Relaxed surfaces of HgIn4Te3 (P2/c)

Miller indices refer to the conventional cell with roughly a = 7.6 Å, b = 8.8 Å, c = 7.5 Å, beta = 109.1°. A slab's termination, or an adsorbate's site, needn't be the most stable one. Unless it was free, the lattice is the bulk crystal's, which may come from another functional.

A (10-1) slab (4 Hg, 16 In and 12 Te atoms), relaxed in r2SCAN:
32
Lattice="8.7901 0 0 0 8.8206 0 0 0 23.7212" pbc="T T F"
Te 1.079 5.617 6.911
Te 5.439 5.598 7.036
Te 5.407 1.175 7.114
Hg 1.052 1.198 7.193
In 7.657 3.404 7.217
In 7.654 7.765 7.234
In 3.228 3.401 7.276
In 3.239 7.771 7.553
In 5.481 1.185 10.138
In 1.128 5.617 10.073
Te 7.694 3.388 10.247
In 5.454 5.572 10.163
Te 3.276 3.375 10.256
Te 7.68 7.747 10.296
In 1.137 1.124 10.353
Hg 3.351 7.73 10.544
Hg 5.302 1.091 13.177
Te 0.974 1.074 13.426
In 7.517 7.696 13.368
Te 0.96 5.432 13.474
Te 5.377 5.445 13.466
In 3.2 3.249 13.558
In 7.525 3.203 13.649
In 3.173 7.635 13.583
In 5.414 1.05 16.168
In 5.425 5.42 16.445
In 1 1.056 16.487
In 0.996 5.417 16.504
Hg 7.601 7.623 16.529
Te 3.246 7.646 16.607
Te 3.214 3.222 16.685
Te 7.574 3.203 16.81

A (111) slab (6 Hg, 24 In and 18 Te atoms), relaxed in r2SCAN:
48
Lattice="11.6204 0 0 5.0436 10.5259 0 0 0 25.1963" pbc="T T F"
Te 5.221 1.354 7.087
In 3.681 4.104 7.098
Hg 13.588 6.709 7.32
In 12.012 9.413 7.567
Te 9.484 7.801 8.011
In 11.142 5.14 8.217
Te 1.263 2.473 8.296
In 8.096 10.481 8.544
Te 5.487 8.827 8.896
Te 8.649 3.604 9.173
In 10.424 0.932 9.334
In 7.157 6.306 9.331
In 6.123 1.988 9.941
Te 4.645 4.732 9.987
In 14.663 7.382 10.078
Hg 12.972 10.024 10.333
Te 12.066 5.747 11.037
In 10.435 8.38 11.009
In 2.117 3.156 11.071
Hg 3.844 0.531 11.318
In 6.394 9.433 11.921
In 9.626 4.087 11.991
Te 11.311 1.503 12.125
Te 7.995 6.726 12.188
Te 3.894 7.848 13.008
Te 7.155 2.546 13.072
In 13.883 10.488 13.205
In 5.494 5.142 13.275
Hg 3.001 3.518 13.878
In 4.728 0.893 14.126
In 13.074 6.195 14.187
Te 11.443 8.828 14.159
Hg 10.537 4.55 14.863
In 8.846 7.193 15.119
Te 7.243 9.843 15.21
In 12.342 2.061 15.255
In 8.042 3.116 15.862
In 4.732 8.269 15.865
Te 9.816 0.444 16.023
Te 6.401 5.748 16.3
In 3.793 4.094 16.652
Te 5.582 1.576 16.901
In 12.366 9.435 16.979
Te 14.025 6.774 17.186
In 11.497 5.162 17.629
Hg 9.921 7.865 17.876
Te 1.624 2.695 18.109
In 8.207 10.471 18.098

A (010) slab (4 Hg, 16 In and 12 Te atoms), relaxed in r2SCAN:
32
Lattice="7.565 0 0 -2.5374 7.2104 0 0 0 29.8619" pbc="T T F"
In -0.551 1.904 7.154
Te 4.405 3.605 7.195
In 1.796 5.306 7.154
Hg 1.891 0 7.476
Te 5.674 0 9.222
In 3.266 1.924 9.391
In 5.544 5.286 9.391
Te 0.623 3.605 9.537
Te 1.891 0 11.557
In 6.924 1.737 11.691
Te 4.405 3.605 11.683
In 1.886 5.474 11.691
Hg 5.674 0 13.805
Te 0.623 3.605 13.802
In 3.102 1.721 13.851
In -1.857 5.489 13.851
In 6.885 1.721 16.011
In 1.925 5.489 16.011
Hg 1.891 0 16.057
Te 4.405 3.605 16.06
In 3.142 1.737 18.171
Te 0.623 3.605 18.179
In -1.897 5.474 18.171
Te 5.674 0 18.305
Te 4.405 3.605 20.325
In -0.516 1.924 20.471
In 1.761 5.286 20.471
Te 1.891 0 20.64
Hg 5.674 0 22.386
In 3.231 1.904 22.708
Te 0.623 3.605 22.667
In 5.579 5.306 22.708
